Relaxed structures from a DFT study of SiH2(NMe2)2 adsorbed on bare Rh(111)

They can include metastable forms and reference structures, such as a clean host or a free molecule. Learned potentials proposed many of the starting structures, and made any amorphous part.

A slab (C4H14N2Rh64Si), relaxed in r2SCAN+rVV10 with the first 32 atoms held:
85
Lattice="10.7142 0 0 -5.3571 9.2788 0 0 0 27" pbc="T T F"
Rh 0 1.546 5
Rh 2.679 1.546 5
Rh 5.357 1.546 5
Rh 8.036 1.546 5
Rh -1.339 3.866 5
Rh 1.339 3.866 5
Rh 4.018 3.866 5
Rh 6.696 3.866 5
Rh -2.679 6.186 5
Rh 0 6.186 5
Rh 2.679 6.186 5
Rh 5.357 6.186 5
Rh -4.018 8.506 5
Rh -1.339 8.506 5
Rh 1.339 8.506 5
Rh 4.018 8.506 5
Rh 1.339 0.773 7.187
Rh 4.018 0.773 7.187
Rh 6.696 0.773 7.187
Rh 9.375 0.773 7.187
Rh 0 3.093 7.187
Rh 2.679 3.093 7.187
Rh 5.357 3.093 7.187
Rh 8.036 3.093 7.187
Rh -1.339 5.413 7.187
Rh 1.339 5.413 7.187
Rh 4.018 5.413 7.187
Rh 6.696 5.413 7.187
Rh -2.679 7.732 7.187
Rh 0 7.732 7.187
Rh 2.679 7.732 7.187
Rh 5.357 7.732 7.187
Rh -1.34 2.32 9.332
Rh 1.335 2.312 9.341
Rh 4.009 2.319 9.333
Rh 6.692 2.329 9.328
Rh -0.008 4.641 9.327
Rh 2.678 4.639 9.328
Rh -1.36 6.959 9.343
Rh 1.335 6.961 9.323
Rh 4.029 6.959 9.344
Rh -2.69 9.272 9.339
Rh -0.014 9.277 9.328
Rh 2.687 9.275 9.326
Rh 5.36 9.271 9.338
Rh -2.689 4.662 9.359
Rh 5.359 4.661 9.36
Rh 6.691 6.965 9.395
Rh 5.355 1.545 11.485
Rh 8.019 1.547 11.482
Rh -0.036 1.564 11.517
Rh 2.693 1.561 11.515
Rh -1.33 3.849 11.477
Rh 3.996 3.849 11.475
Rh 6.69 3.837 11.475
Rh 1.333 3.877 11.486
Rh 0.018 6.185 11.471
Rh 2.641 6.186 11.47
Rh -1.319 8.52 11.472
Rh 1.328 8.516 11.475
Rh 3.973 8.527 11.476
Rh -2.618 6.151 11.644
Rh 5.282 6.158 11.638
Rh -4.025 8.487 11.626
H 1.322 0.787 12.506
Si -4.026 7.231 13.548
N -2.522 6.245 13.803
N 5.172 6.262 13.798
H -1.513 8.114 13.945
H 4.185 8.145 13.926
H 5.703 4.219 13.986
H 7.63 4.21 13.98
H -0.473 6.682 14.089
H 3.127 6.726 14.077
C 4.111 7.132 14.34
H -1.407 4.564 14.364
H 4.03 4.6 14.361
C -1.452 7.099 14.354
C -2.433 4.936 14.461
C 5.061 4.956 14.461
H -4.021 8.107 14.769
H -1.548 7.154 15.445
H 4.205 7.193 15.432
H -2.684 5.021 15.527
H 5.308 5.042 15.527

A slab (C4H14N2Rh64Si), relaxed in r2SCAN+rVV10 with the first 32 atoms held:
85
Lattice="10.7142 0 0 -5.3571 9.2788 0 0 0 27" pbc="T T F"
Rh 0 1.546 5
Rh 2.679 1.546 5
Rh 5.357 1.546 5
Rh 8.036 1.546 5
Rh -1.339 3.866 5
Rh 1.339 3.866 5
Rh 4.018 3.866 5
Rh 6.696 3.866 5
Rh -2.679 6.186 5
Rh 0 6.186 5
Rh 2.679 6.186 5
Rh 5.357 6.186 5
Rh -4.018 8.506 5
Rh -1.339 8.506 5
Rh 1.339 8.506 5
Rh 4.018 8.506 5
Rh 1.339 0.773 7.187
Rh 4.018 0.773 7.187
Rh 6.696 0.773 7.187
Rh 9.375 0.773 7.187
Rh 0 3.093 7.187
Rh 2.679 3.093 7.187
Rh 5.357 3.093 7.187
Rh 8.036 3.093 7.187
Rh -1.339 5.413 7.187
Rh 1.339 5.413 7.187
Rh 4.018 5.413 7.187
Rh 6.696 5.413 7.187
Rh -2.679 7.732 7.187
Rh 0 7.732 7.187
Rh 2.679 7.732 7.187
Rh 5.357 7.732 7.187
Rh 0.003 0.003 9.338
Rh 5.345 0.002 9.338
Rh -1.333 2.316 9.331
Rh 6.684 2.317 9.332
Rh -0.002 4.647 9.332
Rh 2.675 4.642 9.33
Rh 5.352 4.648 9.33
Rh -2.682 4.655 9.334
Rh -4.016 6.966 9.339
Rh -1.348 6.967 9.336
Rh 1.332 6.965 9.337
Rh 4.018 6.966 9.341
Rh 2.674 9.276 9.339
Rh 1.348 2.308 9.355
Rh 4.003 2.307 9.356
Rh -2.683 9.271 9.372
Rh -0.041 1.577 11.484
Rh 5.377 1.572 11.48
Rh 8.025 1.566 11.483
Rh -1.353 3.873 11.48
Rh 1.324 3.89 11.478
Rh 4.016 3.885 11.475
Rh 6.692 3.873 11.48
Rh -2.686 6.162 11.491
Rh 0.001 6.16 11.514
Rh 2.671 6.176 11.49
Rh 5.343 6.16 11.515
Rh 1.363 8.52 11.514
Rh 3.973 8.526 11.516
Rh 2.667 1.601 11.616
Rh -4.055 8.516 11.598
Rh -1.318 8.512 11.606
H -0.008 7.744 12.534
H 5.331 7.747 12.522
Si -2.691 8.958 13.386
N 2.67 1.444 13.81
H -3.041 6.252 13.821
H 0.569 1.532 14.02
H 4.773 1.57 14
H 3.915 3.122 14.111
H 1.405 3.091 14.184
C 1.463 2.022 14.418
C 3.874 2.061 14.386
C -2.764 6.616 14.819
N -2.723 8.067 14.847
H -1.792 6.179 15.079
H 1.482 1.897 15.508
H 3.866 1.983 15.48
H -3.52 6.244 15.52
H 2.82 0.385 16.201
C -2.529 8.578 16.188
H -1.573 8.238 16.607
H -3.329 8.224 16.849

A slab (C4H14N2Rh64Si), relaxed in r2SCAN+rVV10 with the first 32 atoms held:
85
Lattice="10.7142 0 0 -5.3571 9.2788 0 0 0 27" pbc="T T F"
Rh 0 1.546 5
Rh 2.679 1.546 5
Rh 5.357 1.546 5
Rh 8.036 1.546 5
Rh -1.339 3.866 5
Rh 1.339 3.866 5
Rh 4.018 3.866 5
Rh 6.696 3.866 5
Rh -2.679 6.186 5
Rh 0 6.186 5
Rh 2.679 6.186 5
Rh 5.357 6.186 5
Rh -4.018 8.506 5
Rh -1.339 8.506 5
Rh 1.339 8.506 5
Rh 4.018 8.506 5
Rh 1.339 0.773 7.187
Rh 4.018 0.773 7.187
Rh 6.696 0.773 7.187
Rh 9.375 0.773 7.187
Rh 0 3.093 7.187
Rh 2.679 3.093 7.187
Rh 5.357 3.093 7.187
Rh 8.036 3.093 7.187
Rh -1.339 5.413 7.187
Rh 1.339 5.413 7.187
Rh 4.018 5.413 7.187
Rh 6.696 5.413 7.187
Rh -2.679 7.732 7.187
Rh 0 7.732 7.187
Rh 2.679 7.732 7.187
Rh 5.357 7.732 7.187
Rh 2.669 0.002 9.342
Rh 5.352 0.003 9.332
Rh 8.035 0.001 9.342
Rh 10.709 0.005 9.343
Rh 1.335 2.322 9.335
Rh 4.014 2.325 9.341
Rh 6.69 2.325 9.341
Rh 9.368 2.322 9.335
Rh -0.005 4.642 9.335
Rh 2.676 4.641 9.339
Rh 5.352 4.645 9.337
Rh 8.028 4.642 9.339
Rh -1.345 6.962 9.333
Rh 1.335 6.962 9.334
Rh 4.013 6.963 9.335
Rh 6.691 6.963 9.335
Rh 2.668 1.549 11.489
Rh 5.349 1.54 11.488
Rh 8.029 1.549 11.49
Rh -0.008 1.556 11.487
Rh -1.34 3.868 11.488
Rh 1.322 3.868 11.489
Rh 4 3.867 11.514
Rh 6.697 3.866 11.513
Rh -2.678 6.188 11.484
Rh -0.009 6.189 11.493
Rh 2.661 6.191 11.484
Rh 5.349 6.189 11.473
Rh -4.015 8.503 11.515
Rh -1.34 8.509 11.489
Rh 1.323 8.508 11.488
Rh 3.999 8.504 11.515
H 4.012 4.214 13.55
H 6.664 4.217 13.551
H -4.049 8.153 13.559
H 4.01 8.15 13.558
C 4.138 4.044 14.662
C 6.539 4.046 14.662
C -4.175 8.32 14.671
C 4.137 8.319 14.669
H 1.165 0.126 14.817
H 9.51 0.125 14.813
H 4.155 2.959 14.804
H 6.524 2.961 14.804
H 3.249 4.468 15.13
H 7.428 4.471 15.132
N 5.338 4.659 15.149
H -3.287 7.894 15.14
H 3.248 7.894 15.138
N 5.338 7.704 15.154
Si 5.337 6.18 15.973
H 4.077 6.178 16.749
H 6.596 6.178 16.751

A slab (C4H14N2Rh64Si), relaxed in r2SCAN+rVV10 with the first 32 atoms held:
85
Lattice="10.7142 0 0 -5.3571 9.2788 0 0 0 27" pbc="T T F"
Rh 0 1.546 5
Rh 2.679 1.546 5
Rh 5.357 1.546 5
Rh 8.036 1.546 5
Rh -1.339 3.866 5
Rh 1.339 3.866 5
Rh 4.018 3.866 5
Rh 6.696 3.866 5
Rh -2.679 6.186 5
Rh 0 6.186 5
Rh 2.679 6.186 5
Rh 5.357 6.186 5
Rh -4.018 8.506 5
Rh -1.339 8.506 5
Rh 1.339 8.506 5
Rh 4.018 8.506 5
Rh 1.339 0.773 7.187
Rh 4.018 0.773 7.187
Rh 6.696 0.773 7.187
Rh 9.375 0.773 7.187
Rh 0 3.093 7.187
Rh 2.679 3.093 7.187
Rh 5.357 3.093 7.187
Rh 8.036 3.093 7.187
Rh -1.339 5.413 7.187
Rh 1.339 5.413 7.187
Rh 4.018 5.413 7.187
Rh 6.696 5.413 7.187
Rh -2.679 7.732 7.187
Rh 0 7.732 7.187
Rh 2.679 7.732 7.187
Rh 5.357 7.732 7.187
Rh 2.673 0.005 9.332
Rh 5.351 0.003 9.339
Rh 10.711 0.003 9.34
Rh 1.33 2.319 9.343
Rh 4.019 2.319 9.343
Rh 6.694 2.32 9.332
Rh 9.368 2.321 9.333
Rh -0.003 4.642 9.333
Rh 2.674 4.643 9.332
Rh 5.351 4.642 9.334
Rh 8.03 4.641 9.334
Rh -1.343 6.962 9.334
Rh 1.334 6.965 9.341
Rh 4.013 6.965 9.34
Rh 6.69 6.963 9.335
Rh 2.674 9.275 9.351
Rh -0.009 1.566 11.508
Rh 2.67 1.552 11.492
Rh 5.349 1.566 11.508
Rh 8.027 1.56 11.478
Rh -1.351 3.883 11.487
Rh 1.334 3.876 11.49
Rh 4.007 3.877 11.49
Rh 6.691 3.882 11.486
Rh -2.687 6.193 11.491
Rh -0.013 6.186 11.488
Rh 2.671 6.18 11.486
Rh 5.355 6.185 11.489
Rh -4.017 8.509 11.483
Rh -1.358 8.509 11.483
Rh 1.328 8.503 11.519
Rh 4.012 8.504 11.517
H -0.64 1.735 13.598
H 5.97 1.745 13.601
H 1.159 8.45 13.563
H 4.152 8.442 13.562
H -0.288 8.392 14.589
H 5.601 8.379 14.587
C 0.798 8.523 14.637
C 4.515 8.515 14.636
C -0.461 1.606 14.702
C 5.786 1.616 14.704
H 0.617 1.461 14.829
H 4.707 1.475 14.826
N 6.52 0.495 15.227
N 9.513 0.49 15.224
H -0.762 2.542 15.175
H 6.089 2.549 15.179
H 1.249 7.678 15.162
H 4.061 7.672 15.162
Si 8.018 0.623 16.083
H 8.021 1.952 16.73
H 2.659 8.737 16.998

A slab (C4H14N2Rh64Si), relaxed in rev-vdW-DF2 with the first 32 atoms held:
85
Lattice="10.7806 0 0 -5.3903 9.3363 0 0 0 27.1674" pbc="T T F"
Rh 0 1.556 5.031
Rh 2.696 1.556 5.031
Rh 5.39 1.556 5.031
Rh 8.086 1.556 5.031
Rh -1.347 3.89 5.031
Rh 1.347 3.89 5.031
Rh 4.043 3.89 5.031
Rh 6.737 3.89 5.031
Rh -2.696 6.224 5.031
Rh 0 6.224 5.031
Rh 2.696 6.224 5.031
Rh 5.39 6.224 5.031
Rh -4.043 8.559 5.031
Rh -1.347 8.559 5.031
Rh 1.347 8.559 5.031
Rh 4.043 8.559 5.031
Rh 1.347 0.778 7.232
Rh 4.043 0.778 7.232
Rh 6.737 0.778 7.232
Rh 9.433 0.778 7.232
Rh 0 3.112 7.232
Rh 2.696 3.112 7.232
Rh 5.39 3.112 7.232
Rh 8.086 3.112 7.232
Rh -1.347 5.447 7.232
Rh 1.347 5.447 7.232
Rh 4.043 5.447 7.232
Rh 6.738 5.447 7.232
Rh -2.696 7.78 7.232
Rh 0 7.78 7.232
Rh 2.696 7.78 7.232
Rh 5.39 7.78 7.232
Rh 2.685 0.003 9.402
Rh 5.384 0.004 9.393
Rh 8.083 0.002 9.402
Rh 10.774 0.005 9.402
Rh 1.343 2.337 9.395
Rh 4.038 2.34 9.4
Rh 6.731 2.34 9.4
Rh 9.426 2.337 9.396
Rh -0.006 4.671 9.396
Rh 2.692 4.671 9.4
Rh 5.384 4.674 9.398
Rh 8.077 4.671 9.4
Rh -1.353 7.006 9.395
Rh 1.342 7.005 9.395
Rh 4.037 7.007 9.396
Rh 6.732 7.008 9.396
Rh 5.382 6.228 11.547
Rh -0.009 1.565 11.559
Rh 2.685 1.56 11.562
Rh 5.382 1.552 11.561
Rh 8.079 1.56 11.563
Rh -1.349 3.893 11.561
Rh 1.332 3.893 11.561
Rh 4.026 3.892 11.584
Rh 6.737 3.892 11.584
Rh -2.696 6.227 11.557
Rh -0.009 6.228 11.566
Rh 2.678 6.229 11.557
Rh -4.041 8.556 11.584
Rh -1.349 8.562 11.561
Rh 1.332 8.562 11.561
Rh 4.026 8.556 11.584
H 4.051 4.201 13.687
H 6.686 4.198 13.689
H -4.084 8.267 13.689
H 4.055 8.269 13.69
C 4.161 4.085 14.814
C 6.573 4.08 14.816
C -4.197 8.393 14.815
C 4.171 8.399 14.814
H 1.189 0.145 14.997
H 9.573 0.152 14.993
H 4.164 2.999 15.007
H 6.563 2.992 15.005
H 3.266 4.541 15.26
H 7.469 4.529 15.264
N 5.368 4.709 15.287
N 5.376 7.773 15.291
H -3.303 7.943 15.268
H 3.275 7.955 15.27
Si 5.372 6.24 16.117
H 4.103 6.242 16.894
H 6.64 6.236 16.896

A slab (C4H14N2Rh64Si), relaxed in vdW-DF2 with the first 32 atoms held:
85
Lattice="11.1738 0 0 -5.5869 9.6768 0 0 0 28.1583" pbc="T T F"
Rh 0 1.612 5.215
Rh 2.794 1.612 5.215
Rh 5.587 1.612 5.215
Rh 8.381 1.612 5.215
Rh -1.396 4.032 5.215
Rh 1.396 4.032 5.215
Rh 4.19 4.032 5.215
Rh 6.983 4.032 5.215
Rh -2.794 6.451 5.215
Rh 0 6.451 5.215
Rh 2.794 6.451 5.215
Rh 5.587 6.451 5.215
Rh -4.19 8.871 5.215
Rh -1.396 8.871 5.215
Rh 1.396 8.871 5.215
Rh 4.19 8.871 5.215
Rh 1.396 0.806 7.495
Rh 4.19 0.806 7.495
Rh 6.983 0.806 7.495
Rh 9.777 0.806 7.495
Rh 0 3.226 7.495
Rh 2.794 3.226 7.495
Rh 5.587 3.226 7.495
Rh 8.381 3.226 7.495
Rh -1.396 5.645 7.495
Rh 1.396 5.645 7.495
Rh 4.19 5.645 7.495
Rh 6.983 5.645 7.495
Rh -2.794 8.064 7.495
Rh 0 8.064 7.495
Rh 2.794 8.064 7.495
Rh 5.587 8.064 7.495
Rh 2.784 0.003 9.74
Rh 5.581 0.004 9.733
Rh 8.378 0.003 9.74
Rh 11.168 0.004 9.741
Rh 1.392 2.422 9.735
Rh 4.185 2.424 9.739
Rh 6.977 2.424 9.739
Rh 9.771 2.422 9.735
Rh -0.006 4.842 9.735
Rh 2.79 4.841 9.738
Rh 5.581 4.842 9.736
Rh 8.372 4.841 9.738
Rh -1.402 7.262 9.734
Rh 1.391 7.261 9.734
Rh 4.184 7.262 9.734
Rh 6.979 7.263 9.734
Rh -0.009 1.621 11.981
Rh 2.784 1.617 11.984
Rh 5.578 1.612 11.982
Rh 8.373 1.617 11.985
Rh -1.4 4.035 11.983
Rh 1.382 4.035 11.984
Rh 4.173 4.036 11.999
Rh 6.982 4.036 11.999
Rh -2.795 6.455 11.978
Rh -0.009 6.456 11.986
Rh 2.777 6.457 11.978
Rh 5.579 6.456 11.965
Rh -4.191 8.87 12
Rh -1.4 8.875 11.983
Rh 1.382 8.875 11.983
Rh 4.173 8.87 12
H 4.26 4.349 14.382
H 6.891 4.358 14.38
H -4.284 8.564 14.39
H 4.256 8.558 14.387
C 4.354 4.278 15.489
C 6.797 4.282 15.487
C -4.381 8.637 15.497
C 4.35 8.633 15.494
H 1.206 0.029 15.742
H 9.933 0.025 15.739
H 4.352 3.209 15.736
H 6.8 3.213 15.729
H 3.468 4.745 15.923
H 7.681 4.75 15.922
H -3.495 8.172 15.933
H 3.465 8.165 15.929
N 5.575 4.924 15.968
N 5.572 7.991 15.976
Si 5.574 6.456 16.811
H 4.319 6.452 17.589
H 6.829 6.455 17.588

A slab (C4H14N2Rh64Si), relaxed in rev-vdW-DF2 with the first 32 atoms held:
85
Lattice="10.7806 0 0 -5.3903 9.3363 0 0 0 27.1674" pbc="T T F"
Rh 0 1.556 5.031
Rh 2.696 1.556 5.031
Rh 5.39 1.556 5.031
Rh 8.086 1.556 5.031
Rh -1.347 3.89 5.031
Rh 1.347 3.89 5.031
Rh 4.043 3.89 5.031
Rh 6.737 3.89 5.031
Rh -2.696 6.224 5.031
Rh 0 6.224 5.031
Rh 2.696 6.224 5.031
Rh 5.39 6.224 5.031
Rh -4.043 8.559 5.031
Rh -1.347 8.559 5.031
Rh 1.347 8.559 5.031
Rh 4.043 8.559 5.031
Rh 1.347 0.778 7.232
Rh 4.043 0.778 7.232
Rh 6.737 0.778 7.232
Rh 9.433 0.778 7.232
Rh 0 3.112 7.232
Rh 2.696 3.112 7.232
Rh 5.39 3.112 7.232
Rh 8.086 3.112 7.232
Rh -1.347 5.447 7.232
Rh 1.347 5.447 7.232
Rh 4.043 5.447 7.232
Rh 6.738 5.447 7.232
Rh -2.696 7.78 7.232
Rh 0 7.78 7.232
Rh 2.696 7.78 7.232
Rh 5.39 7.78 7.232
Rh 0.002 0.003 9.399
Rh 5.377 0.002 9.4
Rh -1.344 2.332 9.39
Rh 1.356 2.324 9.415
Rh 4.026 2.323 9.417
Rh 6.726 2.333 9.392
Rh -2.7 4.683 9.393
Rh -0.004 4.676 9.391
Rh 2.69 4.672 9.39
Rh 5.384 4.677 9.391
Rh -4.042 7.008 9.398
Rh -1.356 7.011 9.398
Rh 1.34 7.009 9.398
Rh 4.041 7.01 9.401
Rh -2.701 9.33 9.431
Rh 2.69 9.335 9.399
Rh 1.333 3.914 11.548
Rh 4.041 3.91 11.547
Rh -0.041 1.586 11.554
Rh 5.409 1.582 11.552
Rh 8.075 1.574 11.556
Rh -1.361 3.897 11.552
Rh 6.733 3.896 11.553
Rh -2.703 6.2 11.56
Rh 0.001 6.199 11.584
Rh 2.687 6.215 11.563
Rh 5.378 6.198 11.588
Rh 1.37 8.573 11.586
Rh 3.998 8.579 11.588
Rh 2.685 1.61 11.685
Rh -4.081 8.568 11.666
Rh -1.33 8.566 11.678
H -0.008 7.792 12.611
H 5.36 7.791 12.602
Si -2.71 9 13.479
N 2.663 1.442 13.9
H -2.468 6.278 13.903
H 0.548 1.549 14.078
H 4.774 1.548 14.111
H 1.4 3.115 14.221
H 3.917 3.107 14.29
C 1.447 2.043 14.48
C 3.869 2.028 14.516
C -2.648 6.651 14.929
N -2.699 8.106 14.952
H 7.184 6.21 15.286
H 1.448 1.947 15.582
H 3.851 1.894 15.613
H -1.821 6.282 15.563
H 2.537 0.381 16.312
C -2.852 8.624 16.3
H -3.798 8.274 16.754
H -2.022 8.277 16.943

A slab (C4H14N2Rh64Si), relaxed in vdW-DF2 with the first 32 atoms held:
85
Lattice="11.1738 0 0 -5.5869 9.6768 0 0 0 28.1583" pbc="T T F"
Rh 0 1.612 5.215
Rh 2.794 1.612 5.215
Rh 5.587 1.612 5.215
Rh 8.381 1.612 5.215
Rh -1.396 4.032 5.215
Rh 1.396 4.032 5.215
Rh 4.19 4.032 5.215
Rh 6.983 4.032 5.215
Rh -2.794 6.451 5.215
Rh 0 6.451 5.215
Rh 2.794 6.451 5.215
Rh 5.587 6.451 5.215
Rh -4.19 8.871 5.215
Rh -1.396 8.871 5.215
Rh 1.396 8.871 5.215
Rh 4.19 8.871 5.215
Rh 1.396 0.806 7.495
Rh 4.19 0.806 7.495
Rh 6.983 0.806 7.495
Rh 9.777 0.806 7.495
Rh 0 3.226 7.495
Rh 2.794 3.226 7.495
Rh 5.587 3.226 7.495
Rh 8.381 3.226 7.495
Rh -1.396 5.645 7.495
Rh 1.396 5.645 7.495
Rh 4.19 5.645 7.495
Rh 6.983 5.645 7.495
Rh -2.794 8.064 7.495
Rh 0 8.064 7.495
Rh 2.794 8.064 7.495
Rh 5.587 8.064 7.495
Rh -1.391 2.415 9.725
Rh 6.97 2.417 9.727
Rh -0.005 4.848 9.73
Rh 2.788 4.842 9.725
Rh 5.581 4.849 9.728
Rh -2.799 4.854 9.727
Rh -4.189 7.27 9.737
Rh -1.407 7.272 9.736
Rh 1.387 7.267 9.736
Rh 4.189 7.268 9.74
Rh -5.58 9.675 9.743
Rh -0.019 9.675 9.743
Rh 2.788 9.674 9.74
Rh 1.409 2.404 9.761
Rh 4.17 2.404 9.761
Rh -2.8 9.667 9.782
Rh -0.046 1.648 11.966
Rh 5.611 1.643 11.961
Rh 8.37 1.632 11.975
Rh -1.412 4.039 11.969
Rh 6.978 4.039 11.971
Rh 1.379 4.064 11.965
Rh 4.191 4.058 11.962
Rh -2.801 6.42 11.962
Rh 0 6.421 12.01
Rh 2.784 6.44 11.98
Rh 5.578 6.421 12.011
Rh 1.423 8.888 12.011
Rh 4.142 8.898 12.017
Rh 2.781 1.681 12.124
Rh -4.214 8.889 12.143
Rh -1.39 8.889 12.156
H -0.002 8.07 13.005
H 5.539 8.072 12.992
Si -2.807 9.306 13.998
N 2.777 1.417 14.442
H -2.835 6.532 14.432
H 0.656 1.544 14.651
H 4.897 1.55 14.652
H 1.516 3.081 14.862
H 4.034 3.085 14.86
C 1.552 2.008 15.067
C 4 2.013 15.066
C -2.825 6.911 15.457
N -2.817 8.386 15.475
H -3.716 6.524 15.967
H -1.932 6.514 15.954
H 1.559 1.857 16.153
H 3.993 1.865 16.153
H 2.786 0.305 16.88
C -2.81 8.898 16.855
H -1.925 8.536 17.393
H -3.699 8.551 17.397
